Relaxed crystal structures

GaSi2Sb (R-3m), relaxed in r2SCAN+rVV10:
{"group": "R-3m", "cell": {"a": 4.05, "c": 40.472}, "sites": [["Ga", "6c", 0, 0, 0.0983], ["Si", "6c", 0, 0, 0.1578], ["Si", "6c", 0, 0, 0.3248], ["Sb", "6c", 0, 0, 0.2614]]}

GaSi2Sb (Pmm2), relaxed in r2SCAN+rVV10:
{"group": "Pmm2", "cell": {"a": 4.041, "b": 4.096, "c": 5.793}, "sites": [["Ga", "1a", 0, 0, 0], ["Sb", "1c", 0.5, 0, 0.2866], ["Si", "1d", 0.5, 0.5, 0.5615], ["Si", "1b", 0, 0.5, 0.7836]]}

GaSi2Sb (P63mc), relaxed in r2SCAN+rVV10:
{"group": "P6_3mc", "cell": {"a": 4.05, "c": 13.482}, "sites": [["Ga", "2b", "1/3", "2/3", 0], ["Si", "2b", "1/3", "2/3", 0.1792], ["Si", "2a", 0, 0, 0.2314], ["Sb", "2a", 0, 0, 0.4222]]}

GaSi2Sb (P-421m), relaxed in r2SCAN+rVV10:
{"group": "P-42_1m", "cell": {"a": 5.742, "c": 58.048}, "sites": [["Ga", "2a", 0, 0, 0], ["Sb", "4e", 0.2494, 0.7494, 0.9723], ["Ga", "2c", 0, 0.5, 0.0552], ["Ga", "2c", 0, 0.5, 0.9445], ["Sb", "4e", 0.2491, 0.7491, 0.0829], ["Ga", "4d", 0, 0, 0.1106], ["Sb", "4e", 0.2481, 0.7481, 0.8618], ["Ga", "2c", 0, 0.5, 0.1654], ["Ga", "2c", 0, 0.5, 0.8336], ["Sb", "4e", 0.2469, 0.7469, 0.1936], ["Ga", "4d", 0, 0, 0.2212], ["Sb", "4e", 0.2493, 0.7493, 0.7511], ["Ga", "2c", 0, 0.5, 0.2774], ["Si", "2c", 0, 0.5, 0.7237], ["Si", "4e", 0.254, 0.754, 0.2986], ["Si", "4d", 0, 0, 0.3211], ["Si", "4e", 0.2525, 0.7525, 0.6565], ["Si", "2c", 0, 0.5, 0.3661], ["Si", "2c", 0, 0.5, 0.6344], ["Si", "4e", 0.2507, 0.7507, 0.3882], ["Si", "4d", 0, 0, 0.4106], ["Si", "4e", 0.2504, 0.7504, 0.5671], ["Si", "2c", 0, 0.5, 0.4553], ["Si", "2c", 0, 0.5, 0.5448], ["Si", "4e", 0.2502, 0.7502, 0.4776], ["Si", "2b", 0, 0, 0.5]]}

GaSi2Sb (P3), relaxed in r2SCAN+rVV10:
{"group": "P3", "cell": {"a": 7.619, "c": 36.644}, "sites": [["Ga", "1a", 0, 0, 0.008], ["Si", "3d", 0.4775, -0.0003, 0.0031], ["Si", "1b", "1/3", "2/3", 0.0243], ["Si", "3d", 0.8113, 0.152, 0.0243], ["Si", "1b", "1/3", "2/3", 0.0885], ["Si", "3d", 0.8236, 0.1593, 0.0887], ["Si", "1c", "2/3", "1/3", 0.1116], ["Si", "3d", 0.1728, 0.8396, 0.1101], ["Si", "1c", "2/3", "1/3", 0.1757], ["Si", "3d", 0.1673, 0.8332, 0.1743], ["Si", "1a", 0, 0, 0.1955], ["Si", "3d", 0.4981, -0.0011, 0.1968], ["Si", "1a", 0, 0, 0.2595], ["Si", "3d", 0.4918, -0.0013, 0.2611], ["Si", "1b", "1/3", "2/3", 0.2835], ["Si", "3d", 0.8244, 0.1555, 0.282], ["Si", "1b", "1/3", "2/3", 0.3481], ["Si", "3d", 0.8162, 0.1353, 0.3459], ["Sb", "1c", "2/3", "1/3", 0.3761], ["Si", "3d", 0.1356, 0.3339, 0.3703], ["Ga", "3d", 0.0202, 0.3344, 0.4347], ["Sb", "3d", 0.6673, 0.0119, 0.4602], ["Ga", "3d", 0.6676, 0.0066, 0.5323], ["Sb", "1a", 0, 0, 0.5549], ["Sb", "1b", "1/3", "2/3", 0.554], ["Sb", "1c", "2/3", "1/3", 0.5576], ["Ga", "1a", 0, 0, 0.6274], ["Ga", "1b", "1/3", "2/3", 0.6263], ["Ga", "1c", "2/3", "1/3", 0.6291], ["Sb", "3d", 0.3332, -0.0019, 0.6509], ["Ga", "3d", 0.3348, -0.0015, 0.7229], ["Sb", "3d", 0.6719, 0.0011, 0.7462], ["Ga", "3d", 0.6777, 0.0012, 0.8184], ["Sb", "1a", 0, 0, 0.8494], ["Sb", "1b", "1/3", "2/3", 0.8367], ["Sb", "1c", "2/3", "1/3", 0.8379], ["Ga", "1a", 0, 0, 0.9267], ["Ga", "1b", "1/3", "2/3", 0.9069], ["Ga", "1c", "2/3", "1/3", 0.9085], ["Sb", "3d", 0.3633, -0.003, 0.9358]]}

GaSi2Sb (Pm), relaxed in r2SCAN+rVV10:
{"group": "Pm", "cell": {"a": 6.438, "b": 4.055, "c": 74.22, "beta": 92.16}, "sites": [["Si", "1a", 0, 0, 0], ["Si", "1b", 0.4878, 0.5, 0.0001], ["Si", "1b", 0.154, 0.5, 0.0115], ["Si", "1a", 0.6574, 0, 0.0092], ["Si", "1b", 0.17, 0.5, 0.0429], ["Si", "1a", 0.6688, 0, 0.0413], ["Si", "1a", 0.334, 0, 0.0526], ["Si", "1b", 0.8285, 0.5, 0.0521], ["Si", "1a", 0.3459, 0, 0.0843], ["Si", "1b", 0.8418, 0.5, 0.0839], ["Si", "1b", 0.506, 0.5, 0.0946], ["Si", "1a", 0.0054, 0, 0.0941], ["Si", "1b", 0.5187, 0.5, 0.1263], ["Si", "1a", 0.0179, 0, 0.1259], ["Si", "1a", 0.6807, 0, 0.1365], ["Si", "1b", 0.1796, 0.5, 0.1364], ["Si", "1a", 0.693, 0, 0.1682], ["Si", "1b", 0.1924, 0.5, 0.1681], ["Si", "1b", 0.8546, 0.5, 0.1785], ["Si", "1a", 0.3545, 0, 0.1785], ["Si", "1b", 0.8671, 0.5, 0.2102], ["Si", "1a", 0.3671, 0, 0.2102], ["Si", "1a", 0.0287, 0, 0.2205], ["Si", "1b", 0.5293, 0.5, 0.2206], ["Si", "1a", 0.041, 0, 0.2522], ["Si", "1b", 0.5421, 0.5, 0.2523], ["Si", "1b", 0.2031, 0.5, 0.2624], ["Si", "1a", 0.7037, 0, 0.2627], ["Si", "1b", 0.2156, 0.5, 0.294], ["Si", "1a", 0.7164, 0, 0.2945], ["Si", "1a", 0.3758, 0, 0.3044], ["Si", "1b", 0.8799, 0.5, 0.3048], ["Si", "1a", 0.3874, 0, 0.3361], ["Si", "1b", 0.8938, 0.5, 0.3365], ["Si", "1b", 0.5522, 0.5, 0.3458], ["Si", "1a", 0.0528, 0, 0.3474], ["Si", "1b", 0.5625, 0.5, 0.3772], ["Si", "1a", 0.0704, 0, 0.3795], ["Si", "1a", 0.7238, 0, 0.3877], ["Si", "1b", 0.2336, 0.5, 0.3895], ["Ga", "1b", 0.3661, 0.5, 0.4202], ["Sb", "1a", 0.6263, 0, 0.4215], ["Ga", "1a", 0.8945, 0, 0.4492], ["Sb", "1b", 0.1471, 0.5, 0.4492], ["Ga", "1b", 0.4029, 0.5, 0.4779], ["Sb", "1a", 0.6598, 0, 0.4778], ["Ga", "1a", 0.9152, 0, 0.5066], ["Sb", "1b", 0.1728, 0.5, 0.5067], ["Ga", "1b", 0.4277, 0.5, 0.5355], ["Sb", "1a", 0.6853, 0, 0.5355], ["Ga", "1a", 0.9402, 0, 0.5644], ["Sb", "1b", 0.1978, 0.5, 0.5644], ["Ga", "1b", 0.4527, 0.5, 0.5933], ["Sb", "1a", 0.7102, 0, 0.5933], ["Ga", "1a", 0.9653, 0, 0.6221], ["Sb", "1b", 0.2228, 0.5, 0.6221], ["Ga", "1b", 0.4778, 0.5, 0.651], ["Sb", "1a", 0.7353, 0, 0.651], ["Ga", "1a", 0.9903, 0, 0.6799], ["Sb", "1b", 0.2478, 0.5, 0.6799], ["Ga", "1b", 0.5029, 0.5, 0.7088], ["Sb", "1a", 0.7604, 0, 0.7087], ["Ga", "1a", 0.0155, 0, 0.7376], ["Sb", "1b", 0.273, 0.5, 0.7376], ["Ga", "1b", 0.5281, 0.5, 0.7665], ["Sb", "1a", 0.7856, 0, 0.7665], ["Ga", "1a", 0.0407, 0, 0.7954], ["Sb", "1b", 0.2982, 0.5, 0.7954], ["Ga", "1b", 0.5534, 0.5, 0.8242], ["Sb", "1a", 0.8109, 0, 0.8242], ["Ga", "1a", 0.0659, 0, 0.8532], ["Sb", "1b", 0.3235, 0.5, 0.8531], ["Ga", "1b", 0.5788, 0.5, 0.8819], ["Sb", "1a", 0.8364, 0, 0.882], ["Ga", "1a", 0.0916, 0, 0.9109], ["Sb", "1b", 0.3485, 0.5, 0.9107], ["Ga", "1b", 0.6088, 0.5, 0.9392], ["Sb", "1a", 0.8613, 0, 0.9397], ["Ga", "1a", 0.1036, 0, 0.969], ["Sb", "1b", 0.3622, 0.5, 0.9666]]}

GaSi2Sb (Cc), relaxed in r2SCAN+rVV10:
{"group": "Cc", "cell": {"a": 8.173, "b": 8.172, "c": 7.014, "beta": 125.12}, "sites": [["Ga", "4a", 0.984, 0.8544, 0], ["Sb", "4a", 0.1337, 0.1272, 0.2504], ["Si", "4a", 0.021, 0.3911, 0.0007], ["Si", "4a", 0.1259, 0.6194, 0.2504]]}

GaSi2Sb (Pmn21), relaxed in r2SCAN+rVV10:
{"group": "Pmn2_1", "cell": {"a": 4.054, "b": 74.2, "c": 6.434}, "sites": [["Si", "2a", 0, 0.9841, 0.2758], ["Si", "2a", 0, 0.0161, 0.2758], ["Si", "2a", 0, 0.0263, 0.9325], ["Si", "2a", 0, 0.9736, 0.9337], ["Si", "2a", 0, 0.058, 0.9313], ["Si", "2a", 0, 0.9419, 0.9327], ["Si", "2a", 0, 0.9318, 0.589], ["Si", "2a", 0, 0.0685, 0.5895], ["Si", "2a", 0, 0.9002, 0.5877], ["Si", "2a", 0, 0.1003, 0.5882], ["Si", "2a", 0, 0.1102, 0.2432], ["Si", "2a", 0, 0.8895, 0.2472], ["Si", "2a", 0, 0.1418, 0.2411], ["Si", "2a", 0, 0.8577, 0.2473], ["Si", "2a", 0, 0.8485, 0.9016], ["Si", "2a", 0, 0.1532, 0.9015], ["Si", "2a", 0, 0.8171, 0.8981], ["Si", "2a", 0, 0.1853, 0.9051], ["Si", "2a", 0, 0.1934, 0.5548], ["Si", "2a", 0, 0.8048, 0.5639], ["Ga", "2a", 0, 0.7741, 0.6829], ["Sb", "2a", 0, 0.2272, 0.4428], ["Ga", "2a", 0, 0.2549, 0.6987], ["Sb", "2a", 0, 0.7451, 0.4514], ["Ga", "2a", 0, 0.7164, 0.6945], ["Sb", "2a", 0, 0.2835, 0.4515], ["Ga", "2a", 0, 0.3123, 0.6944], ["Sb", "2a", 0, 0.6876, 0.452], ["Ga", "2a", 0, 0.6587, 0.6943], ["Sb", "2a", 0, 0.3412, 0.452], ["Ga", "2a", 0, 0.3701, 0.6943], ["Sb", "2a", 0, 0.6299, 0.4519], ["Ga", "2a", 0, 0.601, 0.6943], ["Sb", "2a", 0, 0.399, 0.4519], ["Ga", "2a", 0, 0.4278, 0.6942], ["Sb", "2a", 0, 0.5722, 0.4518], ["Ga", "2a", 0, 0.5433, 0.6942], ["Sb", "2a", 0, 0.4567, 0.4518], ["Ga", "2a", 0, 0.4856, 0.6942], ["Sb", "2a", 0, 0.5144, 0.4517]]}

GaSi2Sb (P-42m), relaxed in r2SCAN+rVV10:
{"group": "P-42m", "cell": {"a": 5.746, "c": 23.198}, "sites": [["Ga", "1a", 0, 0, 0], ["Ga", "1d", 0.5, 0.5, 0], ["Sb", "4n", 0.2487, 0.2487, 0.0692], ["Ga", "4m", 0, 0.5, 0.1383], ["Sb", "4n", 0.2504, 0.2504, 0.7925], ["Ga", "2g", 0, 0, 0.2787], ["Si", "2h", 0.5, 0.5, 0.2761], ["Si", "4n", 0.2538, 0.2538, 0.3319], ["Si", "4m", 0, 0.5, 0.388], ["Si", "4n", 0.2481, 0.2481, 0.556], ["Si", "1c", 0, 0, 0.5], ["Si", "1b", 0.5, 0.5, 0.5]]}

GaSi2Sb (P-421m), relaxed in r2SCAN+rVV10:
{"group": "P-42_1m", "cell": {"a": 5.744, "c": 34.81}, "sites": [["Ga", "2a", 0, 0, 0], ["Ga", "2c", 0, 0.5, 0.0913], ["Ga", "2c", 0, 0.5, 0.2781], ["Ga", "2c", 0, 0.5, 0.9069], ["Ga", "4d", 0, 0, 0.1844], ["Si", "2b", 0, 0, 0.5], ["Si", "2c", 0, 0.5, 0.426], ["Si", "2c", 0, 0.5, 0.5751], ["Si", "2c", 0, 0.5, 0.7237], ["Si", "4d", 0, 0, 0.3509], ["Si", "4e", 0.2459, 0.7459, 0.6865], ["Si", "4e", 0.2474, 0.7474, 0.3882], ["Si", "4e", 0.2489, 0.7489, 0.5372], ["Sb", "4e", 0.2507, 0.7507, 0.2306], ["Sb", "4e", 0.2525, 0.7525, 0.0461], ["Sb", "4e", 0.2534, 0.7534, 0.8617]]}

GaSi2Sb (Pmn21), relaxed in r2SCAN+rVV10:
{"group": "Pmn2_1", "cell": {"a": 4.063, "b": 24.779, "c": 5.693}, "sites": [["Ga", "2a", 0, 0.046, 0], ["Sb", "2a", 0, 0.9545, 0.2277], ["Sb", "2a", 0, 0.1377, 0.2253], ["Ga", "2a", 0, 0.8632, -0.001], ["Ga", "2a", 0, 0.2327, 0.0186], ["Sb", "2a", 0, 0.7725, 0.2375], ["Si", "2a", 0, 0.3121, 0.2575], ["Si", "2a", 0, 0.6857, 0.9861], ["Si", "2a", 0, 0.3866, 0.9952], ["Si", "2a", 0, 0.6133, 0.2578], ["Si", "2a", 0, 0.4622, 0.2545], ["Si", "2a", 0, 0.538, 0.9957]]}
